Relaxed structures: R32 Ni3Se2(01-12) on Pm-3n W(110)

3 cells of Ni3Se2(01-12) on 2 of W(110), with [2-201] along [1-10]; the film is strained by −1.8% and −2.4% in the plane and +2.2% along its normal. The learned potential PET-MAD placed the film on the substrate, for up to three pairs of terminations. DFT then relaxed up to 6 Å on each side of the interface, with the rest of the substrate held and the rest of the film rigid, and the same atoms of each slab alone.

The interface (36 Ni, 24 Se and 64 W atoms), relaxed in r2SCAN+rVV10:
124
Lattice="0 7.1235 0 -10.0741 0 0 0 0 40.32" pbc="T T F"
W -8.806 1.779 7.257
W -6.287 1.777 7.256
W -3.769 1.779 7.257
W -1.25 1.777 7.256
W -7.557 4.515 7.943
W -2.52 4.515 7.943
W -10.07 6.162 7.945
W -5.033 6.162 7.945
W -5.037 3.604 8.729
W 0 3.604 8.729
W -7.551 7.077 8.727
W -2.514 7.077 8.727
W -5.037 0.848 9.715
W 0 0.848 9.715
W -7.555 2.713 9.716
W -2.518 2.713 9.716
W -8.815 5.341 10.586
W -6.296 5.343 10.589
W -3.778 5.341 10.586
W -1.259 5.343 10.589
W -7.556 0.884 11.465
W -2.519 0.884 11.465
W -5.038 2.677 11.465
W -0.001 2.677 11.465
W -5.037 0 12.363
W 0 0 12.363
W -7.556 3.562 12.363
W -2.519 3.562 12.363
W -5.037 4.452 13.253
W 0 4.452 13.253
W -7.556 6.233 13.253
W -2.519 6.233 13.253
W -8.815 1.781 14.144
W -6.296 1.781 14.144
W -3.778 1.781 14.144
W -1.259 1.781 14.144
W -7.556 4.452 15.034
W -2.519 4.452 15.034
W -5.037 6.233 15.034
W 0 6.233 15.034
W -10.069 3.557 15.945
W -5.034 3.561 15.894
W -7.567 7.117 15.932
W -2.508 7.12 15.927
W -5.042 0.897 16.811
W -7.556 2.691 16.84
W -2.501 2.663 16.838
W -10.069 0.859 16.909
W -6.287 5.3 17.694
W -3.759 5.333 17.674
W -8.794 5.317 17.756
W -1.233 5.357 17.753
W -5.048 2.746 18.536
W -2.518 0.816 18.573
W -7.581 0.864 18.551
W -10.022 2.72 18.625
W -5.071 0.008 19.403
W -2.462 3.549 19.478
W -7.514 3.429 19.644
W -0.012 0.062 19.779
W -7.522 5.939 20.247
W -4.967 4.637 20.394
W -2.589 6.011 20.359
W -10.026 4.714 20.454
Se -3.994 1.925 20.781
Se -0.751 2.257 21.12
Se -7.265 1.225 21.199
Ni -5.532 6.78 21.796
Ni -2.236 4.029 21.886
Ni -7.979 4.239 22.039
Ni -1.099 6.258 22.24
Ni -8.88 6.945 22.231
Ni -5.7 4.52 22.622
Ni -3.513 5.756 22.932
Ni -0.08 3.515 22.994
Ni -6.953 0.941 23.453
Se -2.272 0.415 23.888
Se -5.548 2.712 23.98
Se -8.905 5.201 23.978
Se -9.054 1.674 24.052
Se -2.298 3.993 24.149
Se -5.56 6.333 24.128
Ni -0.169 6.931 24.687
Ni -3.453 2.148 24.807
Ni -6.849 4.51 24.81
Ni -7.294 2.188 25.549
Ni -0.537 4.579 25.503
Ni -3.829 6.918 25.522
Ni -1.789 0.979 26.238
Ni -5.153 3.351 26.243
Ni -8.525 5.739 26.259
Se -7.176 0.363 26.98
Se -0.46 2.738 26.98
Se -3.818 5.112 26.98
Se -3.886 1.599 27.076
Se -7.244 3.974 27.076
Se -0.528 6.348 27.076
Ni -8.456 2.142 27.805
Ni -1.74 4.516 27.805
Ni -5.098 6.891 27.805
Ni -2.138 2.14 28.543
Ni -5.496 4.514 28.543
Ni -8.854 6.889 28.543
Ni -6.769 0.965 29.26
Ni -0.053 3.34 29.26
Ni -3.411 5.714 29.26
Se -2.011 0.293 29.961
Se -5.369 2.668 29.961
Se -8.728 5.042 29.961
Se -8.9 1.576 30.103
Se -2.184 3.951 30.103
Se -5.542 6.325 30.103
Ni -3.253 2.09 30.828
Ni -6.611 4.464 30.828
Ni -9.969 6.839 30.828
Ni -7.194 2.151 31.404
Ni -0.478 4.526 31.404
Ni -3.836 6.9 31.404
Ni -1.697 0.579 32.226
Ni -5.055 2.954 32.226
Ni -8.414 5.328 32.226
Se -3.67 1.354 33.085
Se -7.028 3.728 33.085
Se -0.312 6.103 33.085

The strained slab of R32 Ni3Se2(01-12) alone (36 Ni and 24 Se atoms), relaxed in r2SCAN+rVV10:
60
Lattice="0 7.1235 0 -10.0741 0 0 0 0 25.6" pbc="T T F"
Se -7.448 0.328 6.794
Se -0.732 2.703 6.794
Se -4.09 5.077 6.794
Ni -8.798 1.984 7.608
Ni -2.082 4.358 7.608
Ni -5.44 6.733 7.608
Ni -2.213 2.082 8.427
Ni -5.571 4.457 8.427
Ni -8.929 6.831 8.427
Ni -6.919 0.978 9.018
Ni -0.203 3.353 9.018
Ni -3.561 5.727 9.018
Se -2.167 0.272 9.715
Se -5.525 2.647 9.715
Se -8.883 5.021 9.715
Se -9.006 1.597 9.894
Se -2.29 3.972 9.894
Se -5.648 6.346 9.894
Ni -3.451 2.088 10.566
Ni -6.809 4.462 10.566
Ni -0.093 6.837 10.566
Ni -7.237 2.112 11.286
Ni -0.521 4.486 11.286
Ni -3.879 6.861 11.286
Ni -1.788 0.898 12.013
Ni -5.146 3.273 12.013
Ni -8.504 5.647 12.013
Se -7.174 0.281 12.751
Se -3.884 1.517 12.847
Se -0.458 2.656 12.751
Se -7.242 3.892 12.847
Se -3.816 5.03 12.751
Se -0.526 6.266 12.847
Ni -8.454 2.06 13.576
Ni -1.738 4.434 13.576
Ni -5.096 6.809 13.576
Ni -2.136 2.058 14.314
Ni -5.494 4.433 14.314
Ni -8.852 6.807 14.314
Ni -6.767 0.884 15.031
Ni -0.051 3.258 15.031
Ni -3.409 5.633 15.031
Se -2.01 0.211 15.732
Se -5.368 2.586 15.732
Se -8.726 4.96 15.732
Se -8.898 1.495 15.874
Se -2.182 3.869 15.874
Se -5.54 6.244 15.874
Ni -3.251 2.008 16.598
Ni -6.609 4.382 16.598
Ni -9.967 6.757 16.598
Ni -7.192 2.069 17.175
Ni -0.476 4.444 17.175
Ni -3.834 6.818 17.175
Ni -1.696 0.497 17.997
Ni -5.054 2.872 17.997
Ni -8.412 5.246 17.997
Se -3.668 1.272 18.856
Se -7.026 3.646 18.856
Se -0.31 6.021 18.856

The interface (36 Ni, 24 Se and 64 W atoms), relaxed in r2SCAN+rVV10:
124
Lattice="0 7.1235 0 -10.0741 0 0 0 0 40.32" pbc="T T F"
W -10.065 6.944 7.027
W -5.028 6.944 7.027
W -7.542 6.503 7.706
W -2.505 6.503 7.706
W -10.064 4.253 7.89
W -5.027 4.253 7.89
W -8.809 1.752 8.725
W -6.291 1.754 8.726
W -3.772 1.752 8.725
W -1.254 1.754 8.726
W -7.553 4.447 9.308
W -2.516 4.447 9.308
W -10.069 6.198 9.431
W -5.032 6.198 9.431
W -10.072 3.551 10.404
W -5.035 3.551 10.404
W -7.553 7.099 10.376
W -2.516 7.099 10.376
W -7.557 2.703 11.248
W -2.52 2.703 11.248
W -5.039 0.864 11.268
W -0.002 0.864 11.268
W -8.813 5.332 12.116
W -6.297 5.334 12.118
W -3.776 5.332 12.116
W -1.26 5.334 12.118
W -7.556 0.89 13.022
W -2.519 0.89 13.022
W -5.037 2.671 13.022
W 0 2.671 13.022
W -5.037 0 13.912
W 0 0 13.912
W -7.556 3.562 13.912
W -2.519 3.562 13.912
W -5.037 4.452 14.803
W 0 4.452 14.803
W -7.556 6.233 14.803
W -2.519 6.233 14.803
W -8.816 1.788 15.712
W -6.304 1.781 15.724
W -3.788 1.781 15.707
W -1.265 1.793 15.696
W -7.545 4.443 16.596
W -2.518 4.419 16.586
W -10.064 6.242 16.579
W -5.048 6.23 16.607
W -2.511 7.119 17.402
W -5.027 3.544 17.508
W -10.072 3.58 17.48
W -7.557 7.123 17.509
W 0.001 0.941 18.321
W -5.046 0.887 18.435
W -7.561 2.677 18.433
W -2.511 2.647 18.464
W -6.301 5.314 19.239
W -3.777 5.323 19.16
W -1.261 5.327 19.153
W -8.806 5.314 19.252
W -2.557 0.649 19.987
W -7.695 0.828 20.179
W -10.064 2.735 20.22
W -5.099 2.78 20.208
Ni -0.111 0.162 20.652
W -2.51 3.617 21.055
W -7.62 3.467 21.185
Ni -4.713 4.901 21.583
Se -6.554 6.275 21.64
Se -1.049 5.563 21.764
Se -3.76 1.454 21.948
Ni -8.76 5.812 21.993
Ni -6.247 1.454 22.194
Ni -1.355 1.647 22.233
Ni -8.918 1.42 22.364
Ni -10.033 3.675 22.58
Ni -2.849 5.676 23.21
Ni -6.083 3.605 23.289
Se -8.234 3.062 23.942
Se -4.915 5.344 24.19
Se -8.543 6.656 24.241
Se -1.762 0.403 24.259
Se -1.724 3.818 24.253
Se -5.194 1.796 24.429
Ni -9.694 4.663 24.924
Ni -6.366 7.026 24.966
Ni -3.009 2.127 25.122
Ni -6.887 2.211 25.841
Ni -3.391 4.551 25.785
Ni -0.113 6.94 25.79
Ni -1.298 3.378 26.509
Ni -8.048 5.755 26.465
Ni -4.702 0.994 26.573
Se -10.066 1.631 27.237
Se -6.708 4.006 27.237
Se -3.35 6.38 27.237
Se -6.776 0.395 27.333
Se -3.418 2.77 27.333
Se -0.06 5.144 27.333
Ni -7.988 2.227 28.063
Ni -4.63 4.602 28.063
Ni -1.272 6.976 28.063
Ni -1.67 2.229 28.801
Ni -8.386 4.604 28.801
Ni -5.029 6.978 28.801
Ni -9.659 1.029 29.518
Ni -6.301 3.404 29.518
Ni -2.943 5.778 29.518
Se -4.902 1.701 30.219
Se -1.544 4.076 30.219
Se -8.26 6.45 30.219
Se -1.716 0.418 30.36
Se -8.432 2.793 30.36
Se -5.074 5.167 30.36
Ni -2.785 2.279 31.085
Ni -9.501 4.654 31.085
Ni -6.143 7.028 31.085
Ni -6.726 2.218 31.661
Ni -3.368 4.592 31.661
Ni -0.01 6.967 31.661
Ni -4.588 1.415 32.483
Ni -1.23 3.79 32.483
Ni -7.946 6.164 32.483
Se -6.56 0.641 33.343
Se -3.202 3.015 33.343
Se -9.919 5.39 33.343
